Computed properties of SrTiB4 (P6/mmm)

This crystal was modelled from CaNbB4 (P6/mmm; itself a constructed crystal) by replacing Ca by Sr, then replacing Nb by Ti.

The geometry is from r2SCAN (VASP, 520 eV cutoff) under symmetry constraints. Single-point runs followed with the hybrid HSE06 (VASP) and RPA@r2SCAN (VASP). Values from PBEsol (VASP) follow a separate relaxation.

Computing times, on virtual CPUs of a shared Intel Xeon server
Method | k-points | One run
r2SCAN (VASP) | 14×14×5 | not given
r2SCAN (GPAW) | 14×14×5 | 1.7 min on 4 CPUs
PBEsol (VASP) | 14×14×5 | not given
TPSS (VASP) | 14×14×5 | not given
HSE06 (VASP) | 12×12×4 | not given
RPA@r2SCAN (VASP) | n/a | not given
PBEsol+DMFT (w2dynamics) | 24×24×8 | not given
One run is the wall time to compute the 6-atom cell from scratch, at fixed geometry with those k-points, plus any analysis of its bands, orbitals and charges, which differs between methods. HSE06 (VASP) takes its exact exchange from every second k-point along each axis. The RPA's time for a cell covers about twenty starts of its program, on the primitive cell and several k-meshes, which count as one run. DMFT's k-points and times are for primitive cells, which can have fewer atoms, and one run covers its bands and all the iterations of its loop.

The RPA's numerical error is about 5 meV per atom in a crystal with a clear gap and 15 in one without, or at times three times that, so it doesn't resolve smaller differences. HSE06 tends to make a metal's bands too wide and its moments too large, so a GGA is often nearer to measurement. The density of states is a broadened average over interpolated bands, and can be 20% or more from the value at the Fermi level itself.

data_SrTiB4
_symmetry_space_group_name_H-M 'P6/mmm'
_symmetry_Int_Tables_number 191
_cell_length_a 3.131
_cell_length_b 3.131
_cell_length_c 7.72
_cell_angle_alpha 90
_cell_angle_beta 90
_cell_angle_gamma 120
loop_
_atom_site_label
_atom_site_fract_x
_atom_site_fract_y
_atom_site_fract_z
B1 0.3333 0.6667 0.2982
Sr1 0 0 0
Ti1 0 0 0.5

Property | r2SCAN | HSE06 | PBEsol | RPA@r2SCAN
Formation energy (eV/atom) | −0.482 | n/a | −0.484 | −0.449
Volume per atom (Å³) | 10.92 | n/a | 10.69 | n/a
Density of states at E_F (states/eV per atom) | 0.32 | 0.25 | 0.33 | n/a

It has no band gap in r2SCAN, and the states at the Fermi level are mainly Ti d and Sr d. It has none in HSE06 either. Dynamical mean-field theory (PBEsol+DMFT in w2dynamics; U = 3.7 eV and J = 0.57 eV on Ti d) describes the paramagnet at 600 K. Such results depend on U and J. The paramagnet is a Fermi liquid. It has a mass enhancement of 1.0 and no large unscreened d moment.

At 0 K, the machine-learned potential MACE-MPA-0 finds no imaginary vibration in a supercell of 24 atoms.